Relaxed crystal structures

Sr4N2IBr (R-3m), relaxed in r2SCAN+rVV10:
{"group": "R-3m", "cell": {"a": 3.955, "c": 44.918}, "sites": [["Sr", "6c", 0, 0, 0.1155], ["Sr", "6c", 0, 0, 0.3901], ["N", "6c", 0, 0, 0.2471], ["I", "3a", 0, 0, 0], ["Br", "3b", 0, 0, 0.5]]}

Sr2NF (R-3m), relaxed in r2SCAN+rVV10:
{"group": "R-3m", "cell": {"a": 3.759, "c": 18.172}, "sites": [["Sr", "6c", 0, 0, 0.2582], ["N", "3a", 0, 0, 0], ["F", "3b", 0, 0, 0.5]]}

K2Sr2NF3 (R-3m), relaxed in r2SCAN+rVV10:
{"group": "R-3m", "cell": {"a": 3.749, "c": 36.459}, "sites": [["Sr", "6c", 0, 0, 0.3709], ["K", "6c", 0, 0, 0.1251], ["N", "3a", 0, 0, 0], ["F", "6c", 0, 0, 0.2497], ["F", "3b", 0, 0, 0.5]]}

Sr2NHF2 (P3m1), relaxed in r2SCAN+rVV10:
{"group": "P3m1", "cell": {"a": 4.047, "c": 6.256}, "sites": [["Sr", "1b", "1/3", "2/3", 0.227], ["Sr", "1c", "2/3", "1/3", 0.7699], ["F", "1b", "1/3", "2/3", 0.625], ["F", "1c", "2/3", "1/3", 0.3655], ["N", "1a", 0, 0, 0.9973], ["H", "1a", 0, 0, 0.1616]]}

Na2Sr2NF3 (R-3m), relaxed in r2SCAN+rVV10:
{"group": "R-3m", "cell": {"a": 3.612, "c": 32.947}, "sites": [["Sr", "6c", 0, 0, 0.3758], ["Na", "6c", 0, 0, 0.131], ["N", "3a", 0, 0, 0], ["F", "6c", 0, 0, 0.2385], ["F", "3b", 0, 0, 0.5]]}

Rb2Sr2NF3 (R-3m), relaxed in r2SCAN+rVV10:
{"group": "R-3m", "cell": {"a": 3.8, "c": 38.288}, "sites": [["Sr", "6c", 0, 0, 0.3688], ["Rb", "6c", 0, 0, 0.1227], ["N", "3a", 0, 0, 0], ["F", "6c", 0, 0, 0.2546], ["F", "3b", 0, 0, 0.5]]}

Sr3CdO4 (R-3m), relaxed in r2SCAN+rVV10:
{"group": "R-3m", "cell": {"a": 3.573, "c": 34.256}, "sites": [["Cd", "3a", 0, 0, 0], ["Sr", "3b", 0, 0, 0.5], ["Sr", "6c", 0, 0, 0.2543], ["O", "6c", 0, 0, 0.3704], ["O", "6c", 0, 0, 0.1229]]}
